Relaxed point defects in Mg3CdTe4 (I-42m)

Each is one defect in a periodic cell, named by the atoms that it adds and removes. Nearby atoms may have rearranged, and its site needn't be the most stable one. Unless it was free, the lattice is the bulk crystal's, which may come from another functional.

One Cd vacancy (Cd7Mg24Te32, net moment 2 μB), relaxed in r2SCAN+rVV10:
63
Lattice="-12.9173 0 0 -12.9173 -12.9173 0 6.4587 6.4587 12.913" pbc="T T T"
Cd -16.134 -9.701 0.005
Mg -12.917 -6.459 0
Mg -6.459 -6.459 0.017
Cd -9.701 -3.216 0.005
Mg -6.459 0 0
Te -17.766 -11.331 1.645
Te -11.317 -11.317 1.604
Te -14.503 -8.069 1.645
Te -11.331 -4.848 1.645
Te -8.069 -1.586 1.645
Te -1.601 -1.601 1.604
Te -8.051 -8.051 1.656
Te -4.866 -4.866 1.656
Mg -19.369 -9.697 3.242
Mg -12.92 -9.733 3.245
Mg -16.138 -6.466 3.242
Mg -9.697 -6.452 3.242
Mg -12.914 -3.185 3.245
Mg -6.466 -3.22 3.242
Mg -9.733 -0.003 3.245
Mg -3.185 0.003 3.245
Te -11.291 -8.1 4.822
Te -14.543 -4.817 4.822
Te -4.817 -1.626 4.822
Te -8.1 1.626 4.822
Te -17.706 -8.128 4.854
Te -8.128 -4.789 4.854
Te -11.42 -1.497 4.878
Te -1.497 1.497 4.878
Cd -12.917 -6.459 6.456
Cd -6.459 -6.459 6.456
Mg -9.776 -3.142 6.46
Mg -3.142 -3.142 6.453
Cd -6.459 0 6.456
Mg -3.142 3.142 6.46
Mg 3.142 3.142 6.453
Te -1.497 -1.497 8.035
Te 1.497 1.497 8.035
Te -14.543 -8.1 8.091
Te -8.128 -8.128 8.059
Te -11.291 -4.817 8.091
Te -4.789 -4.789 8.059
Te -8.1 -1.626 8.091
Te -4.817 1.626 8.091
Mg -16.138 -6.452 9.671
Mg -9.697 -6.466 9.671
Mg -12.92 -3.185 9.668
Mg -6.452 -3.22 9.671
Mg -9.733 0.003 9.668
Mg -3.185 -0.003 9.668
Mg -6.466 3.22 9.671
Mg 0.003 3.185 9.668
Te -8.051 -4.866 11.257
Te -14.503 -4.848 11.268
Te -11.317 -1.601 11.309
Te -4.848 -1.586 11.268
Te -8.069 1.586 11.268
Te -1.601 1.601 11.309
Te 1.586 4.848 11.268
Te -4.866 4.866 11.257
Mg -6.459 -6.459 12.896
Cd -3.216 -3.216 12.908
Cd 3.216 3.216 12.908
